Relaxed structures: P42/mnm MgF2(100) on C2/c Y2SiO5(20-1)

8 cells of MgF2(100) on 2 of Y2SiO5(20-1), with [010] along [112]; the film is strained by +4.2% and +3.6% in the plane and −4.2% along its normal. The learned potential PET-MAD placed the film on the substrate, for up to three pairs of terminations. DFT then relaxed up to 6 Å on each side of the interface, with the rest of the substrate held and the rest of the film rigid, and the same atoms of each slab alone.

The interface (128 F, 64 Mg, 120 O, 24 Si and 48 Y atoms), relaxed in r2SCAN+rVV10:
384
Lattice="3.352 8.9375 0 -13.4079 0 0 0 0 53.76" pbc="T T F"
O -10.277 0.918 7.31
O -3.573 0.918 7.31
O -6.355 5.807 7.862
O 0.349 5.807 7.862
Y -8.45 5.235 8.248
Y -1.746 5.235 8.248
O -9.823 3.387 8.343
O -3.119 3.387 8.343
O -8.474 7.508 8.266
O -1.77 7.508 8.266
Y -6.342 7.988 8.438
Y 0.362 7.988 8.438
Si -10.653 1.951 8.462
Si -3.949 1.951 8.462
O -4.179 8.719 8.685
O 2.525 8.719 8.685
O -12.184 2.347 8.934
O -5.48 2.347 8.934
Y -7.786 1.935 9.329
Y -1.082 1.935 9.329
O -10.226 6.132 9.28
O -3.522 6.132 9.28
Si -9.748 7.705 9.258
Si -3.044 7.705 9.258
Y -5.256 4.76 9.416
Y 1.448 4.76 9.416
O -9.981 1.187 9.793
O -3.277 1.187 9.793
O -7.466 4.146 9.798
O -0.762 4.146 9.798
O -5.898 6.858 10.414
O 0.806 6.858 10.414
O -9.216 8.215 10.701
O -2.512 8.215 10.701
O -7.316 1.834 11.363
O -0.612 1.834 11.363
Y -11.694 1.258 11.507
Y -4.99 1.258 11.507
O -11.955 3.858 11.687
O -5.251 3.858 11.687
Y -7.518 4.036 12.033
Y -0.814 4.036 12.033
Si -6.113 7.222 11.967
Si 0.591 7.222 11.967
O -9.569 4.965 12.134
O -2.865 4.965 12.134
O -6.775 8.68 12.243
O -0.071 8.68 12.243
O -10.047 2.421 12.59
O -3.344 2.421 12.59
O -7.142 6.15 12.621
O -0.438 6.15 12.621
Si -10.667 3.924 12.724
Si -3.963 3.924 12.724
Y -9.207 7.116 12.709
Y -2.503 7.116 12.709
O -4.766 7.293 12.919
O 1.938 7.293 12.919
Y -8.346 0.92 13.111
Y -1.642 0.92 13.111
O -12.759 0.375 13.319
O -6.055 0.375 13.319
O -7.686 2.968 13.984
O -0.982 2.968 13.984
O -11.038 4.363 14.231
O -4.334 4.363 14.231
O -9.407 6.956 14.896
O -2.703 6.956 14.896
Y -4.994 6.412 15.104
Y 1.71 6.412 15.104
O -8.118 0.038 15.296
O -1.414 0.038 15.296
Y -12.559 0.216 15.506
Y -5.855 0.216 15.506
Si -7.315 3.407 15.492
Si -0.611 3.407 15.492
O -10.494 1.182 15.595
O -3.79 1.182 15.595
O -6.695 4.911 15.625
O 0.009 4.911 15.625
O -6.713 7.564 16.13
O -0.009 7.564 16.13
O -6.266 2.356 16.16
O 0.438 2.356 16.16
Y -10.905 3.322 16.248
Y -4.201 3.322 16.248
Si -9.445 0.131 16.263
Si -2.741 0.131 16.263
O -8.642 3.5 16.458
O -1.938 3.5 16.458
Y -8.414 6.064 16.65
Y -1.71 6.064 16.65
O -10.705 5.519 16.858
O -4.001 5.519 16.858
O -9.074 8.112 17.523
O -2.37 8.112 17.523
O -9.074 0.57 17.771
O -2.37 0.57 17.771
O -10.705 3.162 18.435
O -4.001 3.162 18.435
Y -8.414 2.618 18.644
Y -1.71 2.618 18.644
O -8.642 5.182 18.836
O -1.938 5.182 18.836
Y -10.905 5.36 19.046
Y -4.201 5.36 19.046
Si -9.445 8.551 19.031
Si -2.741 8.551 19.031
O -6.266 6.325 19.134
O 0.438 6.325 19.134
O -6.713 1.117 19.164
O -0.009 1.117 19.164
O -6.695 3.771 19.669
O 0.009 3.771 19.669
O -10.494 7.5 19.699
O -3.79 7.5 19.699
Si -7.315 5.274 19.802
Si -0.611 5.274 19.802
Y -5.855 8.466 19.787
Y 0.849 8.466 19.787
O -8.118 8.643 19.997
O -1.414 8.643 19.997
Y -11.698 2.27 20.189
Y -4.994 2.27 20.189
O -9.407 1.725 20.398
O -2.703 1.725 20.398
O -11.038 4.318 21.062
O -4.334 4.318 21.062
O -7.686 5.713 21.31
O -0.982 5.713 21.31
O -6.055 8.306 21.975
O 0.649 8.306 21.975
Y -8.346 7.761 22.183
Y -1.642 7.761 22.183
O -11.47 1.388 22.375
O -4.766 1.388 22.375
Y -9.218 1.578 22.592
Y -2.513 1.556 22.599
O -0.453 2.533 22.628
Si -10.665 4.782 22.559
Si -3.95 4.762 22.56
O -10.047 6.285 22.683
O -3.32 6.255 22.7
O -7.133 2.501 22.808
O -9.615 3.735 23.236
Si -12.803 1.505 23.317
O -2.933 3.705 23.272
Y -7.539 4.665 23.334
O -10.045 8.923 23.256
O -3.312 8.873 23.273
Si -6.054 1.439 23.417
Y -0.842 4.676 23.351
O -5.287 4.871 23.504
O 1.415 4.902 23.517
Y -5.06 7.407 23.723
Y 1.638 7.415 23.739
O -7.408 6.876 23.98
O -0.654 6.903 23.959
O -9.114 0.472 24.523
O -2.37 0.493 24.616
O -12.426 2.025 24.787
O -5.617 1.828 24.927
O -7.203 4.527 25.503
O -0.598 4.623 25.521
Y -4.923 3.921 25.63
Y -11.674 4.05 25.725
O -5.264 6.528 25.89
O 1.528 6.539 25.987
Si -9.37 0.943 26.051
Si -2.642 0.97 26.146
Y -7.586 6.701 26.102
Y -0.868 6.772 26.108
O -10.079 2.42 26.151
O -3.278 2.474 26.23
O -3.181 5.163 26.534
O -2.933 7.731 26.513
O -9.693 5.25 26.553
O -9.547 7.786 26.653
O -7.05 8.82 26.73
Y -12.439 1.073 26.773
O -7.931 1.242 26.761
O -0.377 8.886 26.83
Si -3.975 6.546 26.912
O -1.262 1.193 26.985
Si -10.575 6.579 27.015
Y -5.779 0.952 27.061
Y -8.225 3.459 27.11
Y -1.514 3.576 27.238
O 0.686 3.178 27.352
O -5.904 3.177 27.568
F -1.024 5.923 28.275
O -4.546 6.468 28.438
O 2.38 6.498 28.544
F -7.377 5.143 28.73
F -9.479 3.437 28.874
F -11.865 1.057 28.97
F -3.493 3.733 28.968
Mg -5.303 4.59 28.964
F -2.429 8.45 29.076
F -8.734 0.429 29.184
F -1.148 2.671 29.344
Mg -4.275 7.937 29.82
Mg -1.405 6.937 29.881
Mg -10.407 0.272 30.026
Mg 1.713 5.738 30.093
Mg 0.035 1.345 30.157
Mg -2.881 2.422 30.208
Mg -8.682 4.537 30.151
F -4.574 1.822 30.702
F -0.111 5.516 30.735
F -3.038 6.563 30.816
F -6.111 7.633 30.787
F -1.751 0.865 30.851
F -7.622 3.237 30.963
F -10.546 4.473 30.97
F -5.274 5.024 31.002
F -8.903 8.833 30.988
F -0.657 8.15 31.222
F -7.061 0.317 31.324
F -9.993 1.62 31.337
F 0.608 2.758 31.327
F -8.314 6.071 31.266
F -2.384 3.805 31.43
F 2.198 7.136 31.354
Mg -5.254 0.691 32.095
Mg -8.101 1.824 32.149
Mg -6.486 6.283 32.13
Mg -0.6 4.157 32.207
Mg -3.582 5.226 32.157
Mg -9.41 7.442 32.249
Mg 1.041 8.52 32.228
Mg -11.042 3.015 32.261
F -3.431 1.012 33.06
F -6.326 2.091 33.093
F -9.288 3.257 33.125
F 1.168 4.43 33.08
F -1.75 5.541 33.067
F -4.721 6.595 33.057
F -7.618 7.693 33.114
F 2.829 8.843 33.119
F -8.681 0.468 33.51
F -11.613 1.601 33.528
F -1.107 2.712 33.503
F -4.078 3.838 33.493
F -6.986 4.922 33.472
F -9.928 6.046 33.527
F 0.544 7.156 33.53
F -2.368 8.266 33.492
Mg -10.456 0.175 34.406
Mg 0.019 1.292 34.406
Mg -2.914 2.409 34.406
Mg -5.847 3.526 34.406
Mg -8.78 4.644 34.406
Mg 1.695 5.761 34.406
Mg -1.238 6.878 34.406
Mg -4.171 7.995 34.406
F -1.77 0.998 35.289
F -4.703 2.115 35.289
F -7.636 3.232 35.289
F -10.569 4.349 35.289
F -0.094 5.467 35.289
F -3.027 6.584 35.289
F -5.96 7.701 35.289
F -8.893 8.818 35.289
F -7.008 0.439 35.721
F -9.941 1.556 35.721
F 0.533 2.673 35.721
F -2.4 3.79 35.721
F -5.332 4.907 35.721
F -8.265 6.025 35.721
F 2.209 7.142 35.721
F -0.724 8.259 35.721
Mg -5.219 0.734 36.603
Mg -8.152 1.851 36.603
Mg -11.085 2.968 36.603
Mg -0.61 4.085 36.603
Mg -3.543 5.202 36.603
Mg -6.476 6.32 36.603
Mg -9.409 7.437 36.603
Mg 1.066 8.554 36.603
F -3.43 1.03 37.485
F -6.363 2.147 37.485
F -9.296 3.264 37.485
F 1.179 4.381 37.485
F -1.754 5.498 37.485
F -4.687 6.615 37.485
F -7.62 7.733 37.485
F 2.855 8.85 37.485
F -8.666 0.47 37.918
F -11.599 1.587 37.918
F -1.124 2.704 37.918
F -4.057 3.822 37.918
F -6.99 4.939 37.918
F -9.923 6.056 37.918
F 0.552 7.173 37.918
F -2.381 8.29 37.918
Mg -10.456 0.175 38.801
Mg 0.019 1.292 38.801
Mg -2.914 2.409 38.801
Mg -5.847 3.526 38.801
Mg -8.78 4.644 38.801
Mg 1.695 5.761 38.801
Mg -1.238 6.878 38.801
Mg -4.171 7.995 38.801
F -1.77 0.998 39.684
F -4.703 2.115 39.684
F -7.636 3.232 39.684
F -10.569 4.349 39.684
F -0.094 5.467 39.684
F -3.027 6.584 39.684
F -5.96 7.701 39.684
F -8.893 8.818 39.684
F -7.008 0.439 40.116
F -9.941 1.556 40.116
F 0.533 2.673 40.116
F -2.4 3.79 40.116
F -5.332 4.907 40.116
F -8.265 6.025 40.116
F 2.209 7.142 40.116
F -0.724 8.259 40.116
Mg -5.219 0.734 40.998
Mg -8.152 1.851 40.998
Mg -11.085 2.968 40.998
Mg -0.61 4.085 40.998
Mg -3.543 5.202 40.998
Mg -6.476 6.32 40.998
Mg -9.409 7.437 40.998
Mg 1.066 8.554 40.998
F -3.433 1.025 41.898
F -6.366 2.142 41.898
F -9.299 3.259 41.898
F 1.177 4.376 41.898
F -1.757 5.494 41.898
F -4.69 6.611 41.898
F -7.623 7.728 41.898
F 2.852 8.845 41.898
F -8.667 0.474 42.326
F -11.6 1.591 42.326
F -1.125 2.709 42.326
F -4.058 3.826 42.326
F -6.991 4.943 42.326
F -9.924 6.06 42.326
F 0.551 7.177 42.326
F -2.382 8.295 42.326
Mg -10.455 0.179 43.215
Mg 0.019 1.296 43.215
Mg -2.913 2.413 43.215
Mg -5.846 3.531 43.215
Mg -8.779 4.648 43.215
Mg 1.696 5.765 43.215
Mg -1.238 6.882 43.215
Mg -4.17 7.999 43.215
F -1.774 0.991 44.11
F -4.707 2.108 44.11
F -7.64 3.225 44.11
F -10.573 4.342 44.11
F -0.098 5.46 44.11
F -3.031 6.577 44.11
F -5.964 7.694 44.11
F -8.897 8.811 44.11
F -7.036 0.361 44.607
F -9.969 1.478 44.607
F 0.506 2.595 44.607
F -2.427 3.713 44.607
F -5.36 4.83 44.607
F -8.293 5.947 44.607
F 2.182 7.064 44.607
F -0.751 8.181 44.607
Mg -5.194 0.803 45.47
Mg -8.127 1.921 45.47
Mg -11.06 3.038 45.47
Mg -0.585 4.155 45.47
Mg -3.518 5.272 45.47
Mg -6.451 6.389 45.47
Mg -9.384 7.506 45.47
Mg 1.091 8.624 45.47
F -3.535 0.753 46.44
F -6.468 1.87 46.44
F -9.401 2.988 46.44
F 1.074 4.105 46.44
F -1.859 5.222 46.44
F -4.792 6.339 46.44
F -7.725 7.456 46.44
F 2.75 8.573 46.44

The strained slab of P42/mnm MgF2(100) alone (128 F and 64 Mg atoms), relaxed in r2SCAN+rVV10:
192
Lattice="3.352 8.9375 0 -13.4079 0 0 0 0 30.72" pbc="T T F"
F -8.761 0.209 6.647
F -11.694 1.327 6.647
F -1.22 2.443 6.647
F -4.152 3.561 6.647
F -7.085 4.678 6.648
F -10.018 5.796 6.648
F 0.457 6.913 6.648
F -2.476 8.03 6.647
Mg -10.427 0.244 7.596
Mg 0.048 1.361 7.596
Mg -2.885 2.478 7.596
Mg -5.818 3.595 7.596
Mg -8.751 4.713 7.596
Mg 1.724 5.83 7.596
Mg -1.209 6.947 7.596
Mg -4.142 8.064 7.596
F -1.797 0.909 8.456
F -4.73 2.027 8.456
F -7.663 3.144 8.456
F -10.596 4.261 8.455
F -0.121 5.378 8.456
F -3.054 6.495 8.456
F -5.987 7.613 8.456
F -8.92 8.73 8.456
F -7.008 0.425 8.962
F -9.941 1.542 8.962
F 0.534 2.66 8.962
F -2.399 3.776 8.962
F -5.332 4.894 8.963
F -8.265 6.011 8.963
F 2.21 7.128 8.963
F -0.723 8.245 8.963
Mg -5.215 0.731 9.843
Mg -8.148 1.848 9.843
Mg -11.081 2.966 9.843
Mg -0.606 4.083 9.843
Mg -3.539 5.2 9.843
Mg -6.472 6.317 9.843
Mg -9.405 7.434 9.843
Mg 1.07 8.552 9.843
F -3.427 1.028 10.735
F -6.359 2.145 10.735
F -9.292 3.262 10.735
F 1.182 4.38 10.735
F -1.75 5.497 10.735
F -4.683 6.614 10.735
F -7.616 7.731 10.735
F 2.858 8.848 10.735
F -8.665 0.466 11.167
F -11.598 1.583 11.167
F -1.123 2.7 11.167
F -4.056 3.817 11.167
F -6.989 4.935 11.167
F -9.922 6.052 11.167
F 0.553 7.169 11.167
F -2.38 8.286 11.167
Mg -10.452 0.172 12.063
Mg 0.023 1.289 12.063
Mg -2.91 2.407 12.063
Mg -5.843 3.524 12.063
Mg -8.776 4.641 12.063
Mg 1.699 5.758 12.063
Mg -1.234 6.875 12.063
Mg -4.167 7.992 12.063
F -1.767 0.995 12.946
F -4.7 2.112 12.946
F -7.633 3.23 12.946
F -10.566 4.347 12.946
F -0.091 5.464 12.946
F -3.024 6.581 12.946
F -5.957 7.698 12.946
F -8.89 8.816 12.946
F -7.005 0.436 13.378
F -9.938 1.553 13.378
F 0.537 2.67 13.378
F -2.396 3.788 13.378
F -5.329 4.905 13.378
F -8.262 6.022 13.378
F 2.213 7.139 13.378
F -0.72 8.256 13.378
Mg -5.215 0.731 14.26
Mg -8.148 1.848 14.26
Mg -11.081 2.966 14.26
Mg -0.607 4.083 14.26
Mg -3.539 5.2 14.26
Mg -6.472 6.317 14.26
Mg -9.405 7.434 14.26
Mg 1.069 8.551 14.26
F -3.426 1.027 15.142
F -6.359 2.144 15.142
F -9.292 3.261 15.142
F 1.183 4.378 15.142
F -1.75 5.496 15.142
F -4.683 6.613 15.142
F -7.616 7.73 15.142
F 2.859 8.847 15.142
F -8.662 0.468 15.575
F -11.595 1.585 15.575
F -1.121 2.702 15.575
F -4.054 3.819 15.575
F -6.987 4.936 15.575
F -9.92 6.053 15.575
F 0.555 7.171 15.575
F -2.377 8.288 15.575
Mg -10.452 0.172 16.458
Mg 0.023 1.289 16.458
Mg -2.91 2.407 16.458
Mg -5.843 3.524 16.458
Mg -8.776 4.641 16.458
Mg 1.699 5.758 16.458
Mg -1.234 6.875 16.458
Mg -4.167 7.992 16.458
F -1.767 0.995 17.34
F -4.7 2.112 17.34
F -7.633 3.23 17.34
F -10.566 4.347 17.34
F -0.091 5.464 17.34
F -3.024 6.581 17.34
F -5.957 7.698 17.34
F -8.89 8.816 17.34
F -7.005 0.436 17.772
F -9.938 1.553 17.772
F 0.537 2.67 17.772
F -2.396 3.788 17.772
F -5.329 4.905 17.772
F -8.262 6.022 17.772
F 2.213 7.139 17.772
F -0.72 8.256 17.772
Mg -5.215 0.731 18.655
Mg -8.148 1.848 18.655
Mg -11.081 2.966 18.655
Mg -0.607 4.083 18.655
Mg -3.539 5.2 18.655
Mg -6.472 6.317 18.655
Mg -9.405 7.434 18.655
Mg 1.069 8.551 18.655
F -3.429 1.022 19.555
F -6.362 2.139 19.555
F -9.295 3.257 19.555
F 1.18 4.374 19.555
F -1.753 5.491 19.555
F -4.686 6.608 19.555
F -7.619 7.725 19.555
F 2.856 8.843 19.555
F -8.664 0.472 19.983
F -11.597 1.589 19.983
F -1.122 2.706 19.983
F -4.055 3.823 19.983
F -6.988 4.941 19.983
F -9.921 6.058 19.983
F 0.554 7.175 19.983
F -2.379 8.292 19.983
Mg -10.452 0.176 20.872
Mg 0.023 1.294 20.872
Mg -2.91 2.411 20.872
Mg -5.843 3.528 20.872
Mg -8.776 4.645 20.872
Mg 1.699 5.762 20.872
Mg -1.234 6.88 20.872
Mg -4.167 7.997 20.872
F -1.771 0.988 21.767
F -4.704 2.105 21.767
F -7.637 3.223 21.767
F -10.57 4.34 21.767
F -0.095 5.457 21.767
F -3.028 6.574 21.767
F -5.961 7.691 21.767
F -8.894 8.809 21.767
F -7.033 0.358 22.263
F -9.966 1.476 22.263
F 0.509 2.593 22.263
F -2.424 3.71 22.263
F -5.357 4.827 22.263
F -8.29 5.944 22.263
F 2.185 7.061 22.263
F -0.748 8.179 22.263
Mg -5.191 0.801 23.127
Mg -8.124 1.918 23.127
Mg -11.057 3.035 23.127
Mg -0.582 4.152 23.127
Mg -3.515 5.269 23.127
Mg -6.448 6.387 23.127
Mg -9.381 7.504 23.127
Mg 1.094 8.621 23.127
F -3.532 0.751 24.097
F -6.465 1.868 24.097
F -9.398 2.985 24.097
F 1.077 4.102 24.097
F -1.856 5.219 24.097
F -4.789 6.337 24.097
F -7.722 7.454 24.097
F 2.753 8.571 24.097
